Relaxed crystal structures

Mg2CoO4 (Fd-3m), relaxed in r2SCAN+U:
{"group": "Fd-3m", "origin": 2, "cell": {"a": 8.315}, "sites": [["Co", "8a", 0.125, 0.125, 0.125], ["Mg", "16d", 0.5, 0.5, 0.5], ["O", "32e", 0.2512, 0.2512, 0.2512]]}
